Computed properties of NaSr2CBr (P4mm)

The formula and the starting structure were drawn at random, so another structure may well be more stable.

How was it computed?
PBE: plane-wave DFT (Quantum ESPRESSO), gave the structure
PET-MAD-S 1.6: machine-learned potential, relaxed for itself
SCAN: meta-GGA DFT (GPAW), at the PBE geometry

Computing times, on virtual CPUs of a shared server
Method | k-points | One run
PBE (Quantum ESPRESSO) | 6×6×7 | 2.4 min on 2 CPUs
SCAN (GPAW) | 6×6×7 | not given
PET-MAD-S 1.6 | n/a | under 1 s on 1 CPU
One run is the wall time to compute the 5-atom cell from scratch, at fixed geometry with those k-points, plus any analysis of its bands, orbitals and charges, which differs between methods.

A machine-learned potential finds that this structure, once disturbed, distorts and gains at least 13 meV per atom. The density of states is a broadened average over interpolated bands, and can be 20% or more from the value at the Fermi level itself. The formation energy's elemental references include the Br2 molecule and diamond-cubic C.

What does the calculation predict?
Method | Formation energy (eV/atom) | Volume per atom (Å³) | Bulk modulus (GPa) | Density of states at E_F (states/eV per atom)
PBE | −0.230 | 30.76 | n/a | 0.32
PET-MAD-S 1.6 | −0.390 | 29.60 | 21 | n/a
SCAN | n/a | n/a | n/a | 0.22

It has no band gap in PBE.

What is known of its stability?
At 0 K, PET-MAD-S 1.6 finds a vibration that is very soft or unstable.

Where are the atoms?
The crystal is tetragonal (P4mm). Its primitive cell in JSON:
{"lattice_angstrom": [[5.4805, 0.0, 0.0], [0.0, 0.0, -5.4805], [0.0, 5.1207, 0.0]], "species": ["C", "Na", "Br", "Sr", "Sr"], "fractional": [[0.5, 0.5, 0.7169], [0.5, 0.5, 0.2345], [0.0, 0.0, 0.0912], [0.0, 0.5, 0.7552], [0.5, 0.0, 0.7552]]}